Relaxed structures: Sc3Si5 on BeTe(110)

The contact is strained to fit the semiconductor's face, in one or more orientations, and the learned potential PET-MAD chose the terminations. DFT then relaxed each cell, with the semiconductor's middle held.

A periodic cell with two interfaces (Be49Sc31Si40Te53), relaxed in r2SCAN:
173
Lattice="8.0047 0 0 0 11.3204 0 -3.7258 -4.5396 40.4895" pbc="T T T"
Be 2.001 2.83 0
Be 6.003 2.83 0
Te 0 4.245 0
Te 4.002 4.245 0
Be 2.001 8.49 0
Be 6.003 8.49 0
Te 0 9.905 0
Te 4.002 9.905 0
Be 0 0 2.001
Be 4.002 0 2.001
Te 2.001 1.415 2.001
Te 6.003 1.415 2.001
Be 0 5.66 2.001
Be 4.002 5.66 2.001
Te 2.001 7.075 2.001
Te 6.003 7.075 2.001
Be 2.001 2.83 4.002
Be 6.003 2.83 4.002
Te 0 4.245 4.002
Te 4.002 4.245 4.002
Be 2.001 8.49 4.002
Be 6.003 8.49 4.002
Te 0 9.905 4.002
Te 4.002 9.905 4.002
Be 0 0 6.003
Be 4.002 0 6.003
Te 2.001 1.415 6.003
Te 6.003 1.415 6.003
Be 0 5.66 6.003
Be 4.002 5.66 6.003
Te 2.001 7.075 6.003
Te 6.003 7.075 6.003
Be 6.008 2.873 7.931
Be 1.999 2.861 7.957
Te 3.99 4.233 7.955
Te -0.003 4.261 8.003
Be 2 8.474 8.036
Be 5.999 8.457 8.031
Te 4.012 9.884 8.021
Te 0.005 9.9 8.089
Be 4.039 0.062 9.933
Te 2.091 1.49 9.932
Te 6.044 1.477 9.898
Be 3.95 5.618 9.905
Be 0.094 0.129 10.03
Te 5.916 7.029 10.034
Be -0.045 5.588 10.057
Te 1.927 7.038 10.071
Be 6.13 3.099 11.626
Te 3.994 -0.996 12.132
Te 4.066 4.188 12.148
Be 2.169 2.482 12.207
Te 0.202 4.083 12.173
Te 0.015 -0.359 12.43
Sc 3.662 7.402 12.367
Be 2.213 0.299 13.194
Te 6.34 7.439 13.476
Sc 0.301 1.838 14.634
Sc 4.218 1.851 14.711
Sc 0.284 5.565 14.825
Sc 0.247 9.29 14.785
Sc 4.346 5.507 14.915
Si 2.373 7.393 14.935
Sc 4.394 9.342 14.854
Si 2.297 -0.091 15.449
Si 6.281 -0.092 15.387
Si 2.277 3.733 15.431
Si 6.311 3.789 15.622
Si 6.319 6.995 16.139
Si 2.298 9.226 16.672
Si 2.264 1.833 16.762
Si 6.28 1.782 16.761
Si 6.31 9.324 16.835
Si 2.294 5.658 16.889
Sc 0.319 -0.08 17.681
Sc 4.253 -0.074 17.709
Sc 0.278 3.578 17.777
Sc 4.292 3.571 17.783
Sc 0.346 7.571 17.828
Sc 4.239 7.557 17.804
Si 6.285 5.596 18.369
Si 2.288 -1.722 19.041
Si -1.709 -1.473 19.14
Si -1.705 1.352 19.076
Si 2.287 1.593 19.08
Si 2.289 4.013 19.62
Si 2.296 7.22 19.703
Si -1.713 3.65 19.793
Si -1.712 7.519 19.815
Sc 0.221 5.585 20.781
Sc 4.358 5.582 20.78
Sc 0.297 -2.144 20.983
Sc 4.283 -2.142 20.973
Sc 0.278 1.99 20.968
Sc 4.303 1.986 20.967
Si 2.29 -0.081 21.344
Si -1.712 -0.078 21.452
Si 2.289 3.957 22.031
Si -1.712 4.016 22.121
Si 2.291 7.238 22.088
Si -1.715 7.168 22.151
Si -1.713 -1.872 23.011
Si 2.293 -1.853 22.999
Si -1.711 1.746 22.989
Si 2.29 1.721 22.952
Sc 0.3 -0.064 23.905
Sc 4.282 -0.064 23.904
Sc 0.273 3.462 23.994
Sc 4.308 3.462 23.992
Sc 0.284 7.749 24.046
Sc 4.296 7.747 24.044
Si 2.29 5.611 24.158
Si -1.712 5.599 24.268
Si 2.289 1.516 25.321
Si -1.714 -1.784 25.396
Si 2.289 -1.667 25.375
Si -1.714 1.628 25.357
Si 2.291 3.821 25.922
Si 2.291 7.383 26.024
Si -1.712 3.849 26.1
Si -1.711 7.308 26.101
Sc 0.346 5.58 26.22
Sc 4.235 5.58 26.22
Be -1.719 -0.06 26.949
Sc 0.385 2.432 27.191
Sc 4.196 2.433 27.193
Sc 0.277 -2.812 27.476
Sc 4.306 -2.809 27.471
Te 0.321 -0.124 28.359
Te 4.245 -0.123 28.36
Be -1.716 4.321 28.424
Te 0.373 5.414 28.894
Te 4.199 5.414 28.893
Te -1.722 -3.018 30.389
Te 2.281 -3.032 30.397
Te 2.282 2.507 30.353
Te -1.721 2.565 30.39
Be 0.279 1.114 30.493
Be 4.285 1.115 30.493
Be 0.263 6.921 30.732
Be 4.299 6.921 30.732
Be 2.28 3.916 32.427
Be -1.723 -1.691 32.461
Be 2.279 -1.68 32.455
Te 0.268 -0.282 32.483
Te 4.291 -0.282 32.483
Be -1.723 3.967 32.476
Te 0.283 5.356 32.562
Te 4.275 5.356 32.562
Te -1.725 -3.125 34.486
Te 2.278 -3.125 34.486
Be 0.277 1.121 34.486
Be 4.279 1.121 34.486
Te -1.725 2.536 34.486
Te 2.278 2.536 34.486
Be 0.277 6.781 34.486
Be 4.279 6.781 34.486
Be -1.725 -1.71 36.487
Be 2.278 -1.71 36.487
Te 0.277 -0.295 36.487
Te 4.279 -0.295 36.487
Be -1.725 3.951 36.487
Be 2.278 3.951 36.487
Te 0.277 5.366 36.487
Te 4.279 5.366 36.487
Te -1.725 -3.125 38.488
Te 2.278 -3.125 38.488
Be 0.277 1.121 38.488
Be 4.279 1.121 38.488
Te -1.725 2.536 38.488
Te 2.278 2.536 38.488
Be 0.277 6.781 38.488
Be 4.279 6.781 38.488
